Relaxed structures from a DFT study of interstitial C near the interface of SiO2 on 4H-SiC(11-20)

They can include metastable forms and reference structures, such as a clean host or a free molecule. Learned potentials proposed many of the starting structures, and made any amorphous part.

A periodic cell (C161H8O114Si212, net moment 2 μB), relaxed in HSE06:
495
Lattice="10.6618 10.0772 0 -10.6618 10.0772 0 0.455 0.5969 26.1351" pbc="T T T"
C -2.553 12.199 0.536
C 8.114 12.201 0.532
C -4.24 9.529 0.617
C 6.429 9.527 0.605
Si -7.853 10.237 0.626
Si 2.807 10.237 0.591
C -7.828 12.161 0.593
C 2.832 12.163 0.572
Si 4.578 5.195 0.732
C -6.104 7.087 0.659
C 4.557 7.083 0.661
C -0.604 7.23 0.749
Si -4.311 7.631 0.669
Si 6.351 7.628 0.669
C 1.084 9.524 0.742
Si -2.54 10.295 0.725
Si 8.13 10.296 0.716
Si 4.579 15.277 0.722
C -0.605 17.305 0.746
Si 1.032 2.644 0.775
C 0.943 4.54 0.788
C -4.318 4.606 0.825
Si -0.731 5.362 0.797
C -9.573 9.52 0.751
Si 1.03 12.721 0.767
Si -4.326 12.811 0.78
Si 6.341 12.814 0.771
C 0.94 14.616 0.786
C -4.32 14.68 0.834
Si -0.734 15.437 0.799
Si 1.182 7.68 0.896
Si 1.182 17.754 0.897
Si -1.631 2.737 2.139
C 3.685 9.624 2.145
Si 5.46 10.234 2.142
Si -1.638 12.813 2.142
Si 0.139 0.178 2.222
C -3.383 7.118 2.226
C 7.277 7.114 2.227
Si -6.935 7.722 2.249
Si 3.727 7.721 2.249
Si -1.607 7.78 2.24
C -6.977 9.624 2.195
C -1.642 9.666 2.235
C 9.029 9.665 2.224
Si -5.205 10.233 2.164
Si 0.129 10.256 2.219
Si -6.957 12.752 2.191
Si 3.706 12.757 2.167
C 3.693 14.64 2.237
Si -1.608 17.855 2.237
C 0.129 2.062 2.264
C -1.626 4.629 2.275
C 3.691 4.559 2.25
Si -3.403 5.234 2.312
Si 1.919 5.17 2.296
C -5.195 12.121 2.264
C 0.123 12.14 2.257
C 5.469 12.123 2.252
C -1.63 14.703 2.278
Si 1.919 15.246 2.292
Si -3.407 15.308 2.321
C 1.992 7.042 2.379
C 1.993 17.115 2.377
C -4.297 9.626 3.727
C 6.373 9.626 3.703
Si -7.848 10.249 3.747
Si 2.809 10.256 3.674
Si 8.144 10.28 3.747
C -7.859 12.142 3.742
C -2.526 12.172 3.722
C 2.799 12.15 3.71
C 8.142 12.174 3.716
Si 1.023 2.685 3.794
C -4.305 4.584 3.811
C 1.024 4.568 3.823
Si -0.742 5.223 3.81
Si 4.582 5.207 3.79
C -6.039 7.115 3.772
C -0.738 7.124 3.787
C 4.617 7.108 3.784
Si -4.273 7.744 3.766
Si 1.044 7.729 3.828
Si 6.385 7.741 3.767
C -9.615 9.613 3.755
C 1.034 9.62 3.755
Si -2.528 10.281 3.764
Si -4.308 12.765 3.787
Si 1.015 12.765 3.787
Si 6.36 12.77 3.775
C 1.021 14.646 3.82
C -4.311 14.655 3.821
Si -0.747 15.296 3.812
Si 4.589 15.297 3.773
C -0.74 17.196 3.785
Si 1.043 17.802 3.824
C 3.702 9.627 5.175
Si 3.692 12.807 5.25
C 0.139 2.055 5.317
Si -1.628 2.702 5.282
C -1.636 4.59 5.329
C 3.691 4.578 5.325
Si -3.409 5.227 5.328
Si 1.917 5.203 5.346
C -3.4 7.118 5.308
C 7.251 7.111 5.315
Si -6.956 7.727 5.308
Si -1.63 7.741 5.321
Si 3.697 7.741 5.314
C -6.965 9.616 5.292
C -1.641 9.631 5.304
C 9.052 9.628 5.272
Si -10.505 10.245 5.293
Si -5.191 10.248 5.287
Si 0.135 10.252 5.307
Si 5.484 10.261 5.252
C -5.194 12.14 5.319
C 0.123 12.143 5.317
C 5.468 12.157 5.309
Si -6.972 12.762 5.296
Si -1.648 12.776 5.292
C -1.644 14.664 5.335
C 3.697 14.683 5.3
Si -3.42 15.292 5.341
Si 1.916 15.293 5.337
C 1.926 17.185 5.348
Si -1.634 17.817 5.314
C 1.926 7.103 5.355
Si 2.776 10.376 6.612
C -6.074 7.101 6.844
Si -4.299 7.729 6.844
C -9.635 9.616 6.847
C -4.306 9.617 6.833
C 6.445 9.628 6.765
Si -7.858 10.241 6.836
Si -2.53 10.251 6.846
Si 8.188 10.257 6.801
C -7.862 12.134 6.834
C -2.534 12.145 6.839
C 2.765 12.235 6.755
C 8.15 12.152 6.821
Si 0.999 12.803 6.845
Si 6.383 12.807 6.831
Si 1.019 2.671 6.857
C -4.295 4.605 6.853
C 1.017 4.55 6.865
Si -0.748 5.211 6.863
Si 4.578 5.204 6.863
C -0.741 7.112 6.857
C 4.569 7.121 6.877
Si 1.043 7.723 6.882
Si 6.361 7.742 6.853
C 1.056 9.627 6.855
Si -4.312 12.763 6.859
C -4.31 14.655 6.872
C 1.011 14.678 6.869
Si -0.759 15.3 6.864
Si 4.581 15.282 6.854
C -0.751 17.193 6.854
Si 1.03 17.804 6.87
C 3.947 10.046 7.909
Si 5.658 10.372 8.284
C 0.13 2.057 8.405
Si -1.642 2.689 8.381
C -1.64 4.577 8.393
C 3.684 4.563 8.405
Si 1.879 5.146 8.415
Si -3.412 5.216 8.397
C 1.849 7.009 8.421
C -3.409 7.108 8.382
C 7.245 7.102 8.385
Si -6.967 7.72 8.376
Si -1.635 7.728 8.393
C -6.977 9.608 8.377
C -1.639 9.618 8.384
C 9.018 9.621 8.375
Si -5.201 10.239 8.378
Si 0.142 10.255 8.404
C -5.202 12.132 8.395
C 0.133 12.148 8.399
C 5.536 12.231 8.381
Si -6.981 12.749 8.379
Si 3.692 12.705 8.352
Si -1.647 12.764 8.387
C 3.689 14.624 8.388
C -1.644 14.654 8.393
Si -3.42 15.28 8.403
Si 1.919 15.276 8.405
C 1.92 17.175 8.4
Si -1.641 17.808 8.388
Si 0.133 20.32 8.39
Si 3.64 7.496 8.48
C 3.415 9.225 8.868
C -4.297 4.595 9.943
Si -0.757 5.196 9.933
C -6.075 7.088 9.899
C -0.763 7.089 9.938
Si -4.3 7.72 9.918
Si 6.348 7.717 9.912
C -9.651 9.613 9.931
C -4.32 9.61 9.919
C 6.318 9.622 9.891
Si -7.873 10.231 9.917
Si -2.541 10.237 9.925
Si 8.119 10.244 9.916
C -7.877 12.122 9.908
C -2.538 12.129 9.926
C 2.783 12.085 9.908
C 8.126 12.141 9.924
Si -4.313 12.743 9.941
Si 6.365 12.796 9.945
C -4.293 14.622 9.94
C 1.028 14.643 9.944
Si -0.748 15.279 9.924
Si 4.579 15.27 9.922
C -0.743 17.175 9.919
Si 1.029 17.798 9.931
Si 1.007 2.667 9.961
C 1.013 4.545 9.963
Si 4.594 5.14 9.967
C 4.609 7.001 9.977
Si 1.001 7.706 9.956
C 0.912 9.605 10.003
Si 1.011 12.755 9.953
Si 2.662 10.206 10.154
C 7.27 7.101 11.442
Si -6.964 7.702 11.427
C 8.996 9.612 11.449
Si -7.002 12.732 11.447
Si 3.661 12.743 11.436
C 0.105 2.064 11.519
Si -1.661 2.682 11.467
C 3.684 4.529 11.486
C -1.637 4.57 11.464
Si -3.41 5.21 11.475
Si 1.922 5.191 11.489
C -3.394 7.102 11.453
C 1.918 7.09 11.478
Si -1.629 7.728 11.475
Si 3.698 7.689 11.474
C -6.991 9.591 11.455
C -1.699 9.612 11.484
Si -5.227 10.24 11.458
Si 0.058 10.251 11.522
Si 5.419 10.252 11.456
C -5.222 12.129 11.483
C 5.441 12.144 11.471
C 0.099 12.151 11.521
Si -1.668 12.762 11.468
C 3.689 14.626 11.459
C -1.634 14.65 11.456
Si -3.412 15.276 11.468
Si 1.924 15.277 11.478
C 1.924 17.17 11.459
Si -1.62 17.803 11.456
Si 0.112 20.322 11.473
C 3.662 9.585 11.598
C -6.023 7.025 12.899
C 4.641 7.018 12.937
C -7.938 12.092 12.921
C 2.723 12.104 12.924
Si 4.589 5.142 13.023
Si -0.72 5.222 12.976
C -0.719 7.105 13.013
Si -4.292 7.733 12.959
Si 1.062 7.736 13.032
Si 6.373 7.731 12.958
C -4.38 9.621 12.998
C 0.974 9.613 13.04
C 6.292 9.623 12.985
Si -7.907 10.216 12.99
Si -2.607 10.219 13.008
Si 8.072 10.217 12.983
C -2.589 12.117 13
C 8.075 12.114 12.993
Si -4.342 12.754 13.041
Si 6.322 12.756 13.035
C -4.291 14.637 13.021
C 6.37 14.64 13.021
C 1.074 14.691 13.05
Si 4.589 15.226 13.003
Si -0.718 15.301 12.968
C -0.714 17.182 12.997
Si 1.066 17.81 13.008
C 0.989 19.684 13.005
Si 1.008 2.71 13.068
C 1.072 4.61 13.059
Si 2.743 10.226 13.088
Si 1.006 12.794 13.07
Si -1.695 2.721 14.441
Si -6.814 7.673 14.396
Si 3.851 7.677 14.431
Si -7.105 12.658 14.442
Si 3.564 12.67 14.438
Si -1.695 12.804 14.444
C -1.637 4.601 14.48
Si -3.387 5.294 14.498
C -3.414 7.154 14.504
C 7.258 7.153 14.5
Si -1.656 7.693 14.534
C -6.963 9.514 14.489
C 8.979 9.548 14.458
C -1.695 9.551 14.489
Si 0.013 10.21 14.534
Si 10.686 10.208 14.505
C -1.632 14.683 14.475
Si -3.383 15.371 14.496
C 2.066 17.276 14.53
Si -1.646 17.771 14.519
C 0.05 2.028 14.593
C 3.712 4.483 14.6
Si 1.983 5.317 14.607
C 2.066 7.2 14.553
C 3.693 9.521 14.566
Si -5.237 10.214 14.582
Si 5.435 10.215 14.587
C -5.316 12.111 14.569
C 0.048 12.109 14.6
C 5.35 12.114 14.562
C 3.717 14.571 14.587
Si 1.985 15.398 14.594
H -2.193 9.918 15.393
H 8.485 9.924 15.362
H -7.795 12.143 15.64
H 2.875 12.155 15.639
O -5.916 7.259 15.733
O 0.947 5.05 15.829
O 4.764 7.256 15.754
O -7.622 9.47 15.794
O -4.481 9.46 15.833
O 6.208 9.46 15.827
O 0.954 15.13 15.821
O -0.964 16.996 15.841
O -4.24 5.005 15.86
Si -0.658 5.306 15.914
O -0.977 6.913 15.855
O 3.077 9.43 15.888
O 0.566 9.466 15.876
O -5.196 12.758 15.865
O 5.468 12.767 15.857
O -4.238 15.074 15.855
Si -0.651 15.389 15.906
O 0.546 19.532 15.855
O 0.326 2.426 15.978
Si -4.383 7.816 15.973
Si 6.298 7.816 15.975
Si 1.772 8.392 15.992
O -2.216 12.42 15.967
O 8.449 12.407 15.964
O 0.325 12.513 15.985
Si -5.679 14.346 15.991
Si 4.981 14.354 15.985
Si 1.769 18.477 15.956
Si -0.981 2.801 16.936
Si -0.984 12.891 16.94
O -1.07 4.417 17.215
O -1.066 14.508 17.212
O 1.649 17.69 17.349
O 4.357 4.591 17.429
O -3.739 7.494 17.43
O 6.949 7.492 17.428
O 1.621 7.591 17.374
O 4.348 14.672 17.421
O -0.969 2.071 18.34
O -0.979 12.157 18.341
Si -3.516 8.125 18.918
Si 7.158 8.121 18.918
Si 1.711 17.879 18.947
Si 1.698 7.8 18.969
O -2.076 8.877 18.982
O 8.591 8.886 18.985
Si -6.122 14.362 18.994
Si 4.539 14.361 18.985
O 5.837 9.03 19.148
O -7.378 8.053 19.225
O 3.271 8.057 19.236
O -4.825 9.053 19.15
O -6.657 12.894 19.309
O 3.98 12.903 19.301
O 0.608 18.999 19.345
O 0.601 8.928 19.358
O -4.563 14.427 19.383
O 6.102 14.406 19.36
O -6.952 10.443 19.63
O 3.731 10.447 19.624
O 1.384 16.56 19.836
Si -1.343 2.125 19.906
O 3.708 5.33 19.872
O 1.37 6.489 19.867
Si -6.271 9.029 19.861
Si 4.392 9.025 19.862
Si -1.352 12.207 19.907
O 3.731 15.417 19.873
Si -0.853 9.221 20.007
Si -0.84 19.297 20.004
O -3.48 7.085 20.144
O 7.208 7.079 20.142
O -2.899 12.561 20.135
O 7.771 12.555 20.131
O 1.718 2.001 20.271
Si -7.356 11.828 20.265
Si 3.303 11.825 20.259
O 1.712 12.06 20.27
O -1.003 10.752 20.46
O 9.677 10.75 20.461
Si 6.872 13.785 20.64
O -0.489 3.21 20.736
O -0.49 13.287 20.733
Si -3.791 13.791 20.655
Si 2.45 5.713 20.8
Si 2.457 15.791 20.784
Si 0.991 2.988 21.321
O -2.933 4.879 21.327
Si 0.992 13.063 21.311
O -2.923 14.953 21.341
O 1.74 4.411 21.414
O -0.947 8.427 21.4
O -6.083 8.654 21.419
O 4.58 8.654 21.421
O 1.75 14.483 21.388
O -0.932 18.501 21.396
Si -3.495 6.362 21.588
Si -3.481 16.44 21.589
O 5.817 13.319 21.744
O -6.93 11.863 21.818
O 3.73 11.863 21.812
O -4.843 13.322 21.762
O 3.022 6.609 22.023
O 3.014 16.691 22.015
O -5.011 6.373 22.165
O 5.661 6.374 22.155
Si -6.263 7.373 22.387
Si 4.408 7.37 22.387
O -2.56 7.017 22.73
Si -5.65 12.293 22.683
Si 5.012 12.295 22.673
O -2.551 17.099 22.731
O 1.016 2.316 22.802
Si -1.678 8.363 22.829
O 1.014 12.4 22.795
Si -1.667 18.444 22.825
O -4.747 11.016 23.011
O 5.918 11.02 23.004
O 8.004 9.594 23.143
O -2.669 9.588 23.155
O -6.267 7.893 23.911
O 4.407 7.876 23.915
Si -3.458 10.752 23.946
Si 7.209 10.753 23.936
O -0.534 8.282 23.977
O -2.569 12.109 23.957
O 8.094 12.113 23.951
O -6.119 12.992 24.048
O 4.543 13.002 24.034
O -0.524 18.364 23.974
O -0.608 3.782 24.071
O -0.616 13.86 24.069
Si 0.869 3.143 24.179
Si 0.864 13.226 24.172
O 2.234 4.027 24.362
O 2.228 14.114 24.351
O -3.054 4.567 24.456
O -3.061 14.64 24.462
Si -2.003 3.312 24.767
Si -2.007 13.388 24.771
Si 3.649 3.672 25.138
Si 3.645 13.758 25.122
Si 3.964 8.349 25.38
Si -6.698 8.355 25.385
Si -0.358 8.981 25.416
O -4.173 10.483 25.403
O 6.494 10.476 25.391
Si -0.35 19.061 25.414
Si -2.881 5.799 25.523
O -3.203 7.418 25.481
O 7.457 7.413 25.482
O -6.784 9.991 25.49
O 0.967 9.956 25.539
O 3.867 9.986 25.454
O -1.509 10.114 25.543
O 9.161 10.119 25.532
O 4.328 15.18 25.539
Si -2.885 15.871 25.529
O 0.976 20.034 25.545
O 0.774 2.458 25.646
O 4.327 5.096 25.551
O 0.772 12.538 25.638
O -1.274 5.655 25.699
O 2.479 7.745 25.717
H -4.643 12.973 25.75
H 6.027 12.975 25.738
O -1.278 15.726 25.702
O 2.479 17.825 25.716
H 1.924 5.536 26.054
H 1.918 15.615 26.05

A periodic cell (C161H8O114Si212, charge -1, net moment 1 μB), relaxed in HSE06:
495
Lattice="10.6618 10.0772 0 -10.6618 10.0772 0 0.455 0.5969 26.1351" pbc="T T T"
C -2.549 12.185 0.538
C 8.117 12.187 0.531
C 4.561 7.068 0.645
C -4.237 9.514 0.619
C 6.433 9.512 0.6
Si -7.848 10.22 0.63
Si 2.81 10.224 0.594
C -7.827 12.143 0.592
C 2.836 12.149 0.577
Si 4.581 5.18 0.725
C -6.099 7.07 0.666
Si -4.307 7.615 0.676
Si 6.356 7.612 0.66
C 1.086 9.51 0.745
Si -2.537 10.28 0.73
Si 8.134 10.28 0.715
Si 4.583 15.26 0.735
C -0.597 17.289 0.741
Si 1.034 2.629 0.777
C 0.944 4.524 0.788
C -4.314 4.591 0.832
Si -0.73 5.347 0.803
C -0.603 7.216 0.751
C -9.567 9.503 0.752
Si 1.035 12.706 0.777
Si -4.322 12.795 0.781
Si 6.343 12.799 0.775
C 0.947 14.601 0.792
C -4.317 14.665 0.83
Si -0.728 15.42 0.802
Si 1.184 7.666 0.897
Si 1.189 17.737 0.9
Si -1.629 2.723 2.144
C 3.689 9.608 2.141
Si 5.464 10.217 2.141
Si -1.631 12.797 2.15
Si 0.145 0.162 2.224
C 3.693 4.54 2.239
C -3.381 7.102 2.232
C 7.288 7.096 2.212
Si 3.733 7.705 2.234
Si -1.606 7.766 2.246
C -6.973 9.606 2.198
C 9.035 9.649 2.22
C -1.64 9.652 2.238
Si -5.201 10.216 2.169
Si 0.134 10.241 2.226
Si -6.955 12.734 2.189
Si 3.708 12.738 2.18
C 3.697 14.622 2.247
Si -1.599 17.839 2.234
C 0.131 2.047 2.264
C -1.624 4.615 2.278
Si -3.402 5.218 2.323
Si 1.922 5.156 2.295
Si -6.929 7.703 2.259
C -5.191 12.104 2.263
C 0.128 12.124 2.265
C 5.473 12.105 2.252
C -1.624 14.687 2.279
Si 1.924 15.228 2.303
Si -3.4 15.291 2.317
C 1.996 7.027 2.374
C 1.998 17.099 2.379
C 4.631 7.08 3.747
C -4.295 9.609 3.731
C 6.382 9.605 3.692
Si -7.845 10.232 3.75
Si 2.815 10.237 3.683
Si 8.149 10.265 3.746
C -7.858 12.123 3.737
C 2.804 12.129 3.717
C -2.521 12.156 3.726
C 8.146 12.159 3.715
Si 1.026 2.674 3.795
C -4.303 4.565 3.819
C 1.026 4.556 3.821
Si -0.742 5.21 3.815
Si 4.589 5.185 3.776
C -6.039 7.093 3.782
C -0.735 7.111 3.79
Si -4.273 7.725 3.776
Si 1.048 7.716 3.828
Si 6.397 7.721 3.752
C -9.611 9.599 3.757
C 1.037 9.605 3.758
Si -2.524 10.265 3.771
Si -4.302 12.747 3.788
Si 1.024 12.746 3.801
Si 6.361 12.751 3.781
C -4.303 14.635 3.814
C 1.028 14.628 3.827
Si -0.737 15.28 3.815
Si 4.587 15.27 3.796
C -0.728 17.181 3.778
Si 1.051 17.786 3.829
C 3.714 9.588 5.16
Si 5.489 10.234 5.246
C 0.143 2.055 5.32
Si -1.63 2.692 5.287
C -1.636 4.58 5.333
C 3.691 4.552 5.304
Si -3.418 5.205 5.345
Si 1.922 5.198 5.342
C -3.401 7.102 5.317
C 1.935 7.094 5.349
C 7.278 7.087 5.288
Si -6.954 7.708 5.322
Si -1.63 7.729 5.326
Si 3.719 7.708 5.275
C -6.964 9.602 5.297
C -1.637 9.619 5.309
C 9.058 9.618 5.27
Si -10.502 10.24 5.297
Si -5.19 10.234 5.292
Si 0.147 10.24 5.318
C -5.191 12.126 5.318
C 0.131 12.128 5.331
C 5.474 12.13 5.303
Si -6.972 12.746 5.289
Si -1.635 12.761 5.3
Si 3.693 12.76 5.282
C -1.632 14.647 5.336
C 3.696 14.646 5.32
Si -3.405 15.272 5.333
Si -1.619 17.804 5.308
Si 1.922 15.267 5.353
C 1.928 17.167 5.354
C 6.452 9.597 6.746
Si 2.831 10.228 6.685
Si 4.595 5.176 6.83
C 4.62 7.042 6.786
Si 6.381 7.716 6.812
C -9.636 9.613 6.849
C -4.306 9.609 6.838
Si -7.859 10.239 6.839
Si 8.179 10.251 6.798
C -7.864 12.135 6.831
C -2.528 12.137 6.845
C 2.787 12.114 6.766
C 8.146 12.145 6.818
Si 6.36 12.769 6.844
Si 1.021 2.686 6.862
C -4.306 4.577 6.866
C 1.026 4.576 6.873
Si -0.751 5.211 6.867
C -6.077 7.08 6.855
C -0.741 7.107 6.862
Si -4.306 7.715 6.852
Si 1.04 7.73 6.875
C 1.045 9.612 6.862
Si -2.525 10.244 6.853
Si -4.304 12.752 6.858
Si 1.036 12.754 6.87
C -4.296 14.634 6.862
C 1.026 14.643 6.881
Si 4.558 15.237 6.899
Si -0.744 15.282 6.87
C -0.745 17.181 6.854
Si 1.034 17.796 6.877
C 3.915 9.442 7.97
Si 3.728 7.657 8.311
Si 5.569 10.237 8.272
C 0.124 2.07 8.402
Si -1.655 2.691 8.38
C -1.645 4.58 8.394
C 3.69 4.58 8.383
Si -3.425 5.206 8.402
Si 1.911 5.215 8.408
C -3.411 7.104 8.388
C 1.921 7.116 8.412
C 7.242 7.108 8.372
Si -6.972 7.713 8.382
Si -1.637 7.736 8.395
C -6.98 9.61 8.379
C -1.638 9.626 8.394
C 9.013 9.628 8.37
Si -5.206 10.243 8.379
Si 0.153 10.269 8.421
Si 10.789 10.253 8.387
C -5.207 12.14 8.393
C 5.522 12.123 8.363
C 0.134 12.161 8.434
Si -6.983 12.766 8.373
Si -1.646 12.771 8.395
C 3.675 14.57 8.417
C -1.649 14.662 8.397
Si -3.422 15.289 8.393
Si 1.934 15.255 8.421
C 1.916 17.172 8.407
Si -1.646 17.818 8.38
Si 3.626 12.407 8.471
C 3.441 10.474 8.807
Si 1.004 2.697 9.947
C -4.315 4.576 9.939
C 1.02 4.585 9.945
Si -0.757 5.217 9.925
Si 4.572 5.218 9.927
C -6.08 7.093 9.908
C -0.748 7.111 9.931
C 4.571 7.118 9.903
Si -4.311 7.726 9.917
Si 6.347 7.742 9.905
C -9.658 9.629 9.93
C -4.327 9.621 9.922
C 6.315 9.624 9.902
Si -7.88 10.248 9.913
Si -2.552 10.255 9.928
Si 8.102 10.258 9.907
C -7.883 12.143 9.899
C 8.111 12.15 9.924
C -2.555 12.153 9.935
Si -4.33 12.774 9.937
Si 6.324 12.764 9.923
C -4.316 14.665 9.933
Si -0.774 15.321 9.928
Si 4.555 15.255 9.919
C -0.762 17.209 9.921
Si 1.021 17.811 9.93
Si 1.022 7.749 9.953
C 0.913 9.63 10.025
Si 0.935 12.848 10.023
C 0.982 14.714 9.964
C 2.642 12.302 10.144
Si 2.572 10.425 10.296
C -3.4 7.112 11.45
C 7.257 7.123 11.44
Si -6.968 7.721 11.429
Si 3.674 7.74 11.442
C 8.985 9.64 11.447
Si 5.389 10.281 11.447
Si -7.01 12.771 11.43
C 0.097 2.093 11.508
Si -1.675 2.702 11.457
C -1.643 4.591 11.458
C 3.68 4.576 11.461
Si -3.426 5.214 11.466
Si 1.914 5.225 11.479
C 1.909 7.117 11.478
Si -1.634 7.745 11.466
C -6.998 9.615 11.455
C -1.716 9.631 11.491
Si -5.236 10.264 11.454
Si 0.033 10.28 11.535
Si 10.764 10.271 11.466
C -5.235 12.157 11.48
C 5.403 12.172 11.483
Si -1.705 12.791 11.489
Si 3.629 12.84 11.543
C -1.657 14.68 11.463
C 3.688 14.7 11.51
Si -3.429 15.306 11.466
Si 1.911 15.314 11.492
C 1.914 17.204 11.468
Si -1.634 17.833 11.454
C 3.632 9.619 11.601
C 0.044 12.181 11.569
C -6.024 7.071 12.915
C 4.627 7.056 12.906
Si 6.359 7.765 12.947
C -7.947 12.128 12.907
C -4.3 4.589 13.031
Si -0.73 5.247 12.968
Si 4.576 5.18 13.004
C -0.727 7.13 13.011
Si -4.295 7.761 12.956
Si 1.052 7.768 13.026
C -4.391 9.65 12.999
C 6.275 9.655 12.983
Si -7.916 10.248 12.983
Si -2.621 10.246 13.013
Si 8.056 10.246 12.975
C -2.621 12.144 13.019
C 2.704 12.138 13.02
C 8.063 12.143 12.991
Si -4.367 12.783 13.042
Si 6.305 12.78 13.033
C -4.309 14.666 13.019
Si -0.733 15.329 12.972
Si 4.588 15.278 13.029
C -0.726 17.211 12.997
Si 1.055 17.842 13.009
C 0.978 19.717 13.005
Si 0.997 2.738 13.056
C 1.063 4.637 13.05
C 0.96 9.645 13.053
Si 2.733 10.258 13.114
Si 0.983 12.823 13.102
C 1.059 14.722 13.067
Si -1.705 2.748 14.435
Si -6.823 7.713 14.403
Si 3.842 7.703 14.411
Si -7.123 12.692 14.431
C -1.643 4.629 14.478
Si -3.391 5.325 14.498
C -3.419 7.185 14.502
C 2.058 7.228 14.545
C 7.243 7.182 14.492
Si -1.662 7.72 14.53
C -6.977 9.552 14.491
C -1.706 9.577 14.495
C 8.965 9.579 14.454
Si 0 10.239 14.546
Si 10.673 10.237 14.5
Si 3.557 12.707 14.511
Si -1.721 12.832 14.458
C -1.65 14.712 14.481
Si -3.399 15.401 14.49
C 2.056 17.311 14.535
Si -1.66 17.801 14.514
C 0.041 2.057 14.585
C 3.701 4.517 14.587
Si 1.973 5.346 14.595
C 3.689 9.543 14.577
Si -5.25 10.245 14.579
Si 5.429 10.244 14.591
C -5.34 12.14 14.568
C 0.02 12.139 14.623
C 5.346 12.145 14.579
C 3.715 14.614 14.617
Si 1.974 15.432 14.608
H -2.208 9.939 15.399
H 8.472 9.954 15.357
H -7.821 12.187 15.629
O -5.925 7.301 15.742
O 4.753 7.272 15.736
O 0.943 5.078 15.823
O -7.64 9.514 15.795
O -4.489 9.494 15.832
O 6.197 9.482 15.833
H 2.92 12.224 15.753
O 0.938 15.167 15.834
O -0.983 17.028 15.843
O -4.236 5.059 15.873
Si -0.662 5.333 15.907
O -0.983 6.939 15.853
O 3.073 9.448 15.9
O 0.56 9.489 15.884
O -5.213 12.79 15.863
O 5.501 12.816 15.862
O -4.252 15.105 15.852
Si -0.669 15.421 15.91
O 0.528 19.561 15.856
O 0.322 2.455 15.972
Si -4.387 7.849 15.969
Si 6.284 7.837 15.965
Si 1.767 8.414 15.988
O 8.445 12.434 15.963
O -2.243 12.459 15.986
O 0.3 12.541 16.008
Si -5.694 14.377 15.981
Si 4.99 14.397 15.997
Si 1.757 18.514 15.954
Si -0.984 2.829 16.93
Si -1.008 12.928 16.953
O -1.071 4.445 17.213
O -1.085 14.546 17.222
O 1.65 17.721 17.348
O 4.347 4.612 17.427
O -3.738 7.527 17.426
O 6.927 7.511 17.424
O 1.617 7.601 17.366
O 4.358 14.699 17.439
O -0.969 2.096 18.334
O -1.001 12.193 18.355
Si -3.511 8.14 18.918
Si 7.147 8.136 18.911
Si 1.716 17.887 18.946
Si 1.705 7.794 18.96
O -2.07 8.891 18.988
O 8.588 8.889 18.982
Si -6.124 14.356 18.984
Si 4.545 14.358 18.994
O -7.369 8.042 19.232
O 3.282 8.039 19.225
O -4.82 9.065 19.165
O 5.833 9.058 19.153
O -6.667 12.888 19.289
O 4.024 12.879 19.285
O 0.612 19.006 19.35
O 0.612 8.922 19.365
O -4.564 14.403 19.372
O 6.104 14.425 19.378
O -6.967 10.436 19.62
O 3.681 10.432 19.628
O 1.384 16.565 19.83
Si -1.343 2.135 19.899
O 3.717 5.315 19.882
O 1.377 6.478 19.851
Si -6.271 9.031 19.865
Si 4.382 9.027 19.857
Si -1.356 12.212 19.922
O 3.712 15.38 19.896
Si -0.841 9.224 20.01
Si -0.841 19.302 19.999
O -3.47 7.089 20.135
O 7.19 7.088 20.131
O 7.77 12.562 20.13
O -2.906 12.545 20.167
O 1.715 2.003 20.269
Si -7.359 11.826 20.254
Si 3.307 11.832 20.251
O 1.723 12.114 20.26
O 9.675 10.757 20.447
O -0.979 10.757 20.457
Si 6.877 13.791 20.649
O -0.49 3.212 20.74
Si -3.799 13.786 20.657
Si 2.451 5.707 20.795
O -0.499 13.292 20.755
Si 2.445 15.799 20.794
Si 0.99 2.987 21.323
O -2.924 4.885 21.331
Si 0.988 13.081 21.323
O -2.93 14.959 21.324
O 1.739 4.409 21.415
O -0.94 8.43 21.403
O -6.085 8.667 21.426
O 4.573 8.656 21.416
O 1.715 14.514 21.422
O -0.931 18.508 21.392
Si -3.492 6.368 21.581
Si -3.488 16.445 21.576
O -6.922 11.855 21.804
O 3.74 11.867 21.802
O -4.853 13.333 21.768
O 5.828 13.322 21.758
O 3.016 6.611 22.015
O 3.012 16.707 22.013
O -5.011 6.379 22.148
O 5.656 6.376 22.147
Si -6.261 7.38 22.387
Si 4.402 7.371 22.38
O -2.56 7.021 22.724
Si -5.65 12.287 22.68
Si 5.017 12.292 22.674
O -2.551 17.099 22.715
O 1.018 2.309 22.8
Si -1.674 8.363 22.831
O 1.026 12.395 22.797
Si -1.665 18.442 22.821
O -4.739 11.015 23.006
O 5.921 11.015 22.999
O 8.005 9.59 23.138
O -2.665 9.586 23.153
O -6.256 7.883 23.916
O 4.401 7.874 23.906
Si -3.455 10.746 23.95
Si 7.21 10.747 23.935
O 8.096 12.106 23.95
O -0.532 8.274 23.979
O -2.563 12.1 23.958
O -6.127 12.971 24.047
O 4.542 12.991 24.036
O -0.523 18.355 23.969
O -0.607 3.77 24.07
O -0.608 13.846 24.07
Si 0.87 3.132 24.181
Si 0.873 13.216 24.179
O 2.235 4.016 24.36
O 2.235 14.104 24.356
O -3.051 4.558 24.458
O -3.052 14.628 24.458
Si -2.001 3.303 24.773
Si -1.999 13.376 24.777
Si 3.648 3.656 25.14
Si 3.65 13.744 25.132
Si -6.69 8.339 25.392
Si 3.963 8.339 25.376
Si -0.357 8.969 25.421
O 3.864 9.976 25.45
O -4.169 10.471 25.403
O 6.497 10.463 25.386
Si -0.345 19.047 25.413
O 4.332 5.079 25.542
Si -2.879 5.785 25.532
O -3.199 7.404 25.485
O 7.462 7.397 25.471
O 0.966 9.944 25.541
O -6.777 9.975 25.493
O -1.509 10.102 25.544
O 9.166 10.105 25.528
O 4.334 15.166 25.547
Si -2.879 15.856 25.529
O 0.981 20.02 25.544
O 0.776 2.444 25.645
O 0.778 12.526 25.642
O -1.271 5.639 25.702
O 2.478 7.735 25.712
H -4.637 12.96 25.748
H 6.032 12.967 25.737
O -1.272 15.709 25.704
O 2.486 17.81 25.716
H 1.923 5.522 26.052
H 1.928 15.599 26.058
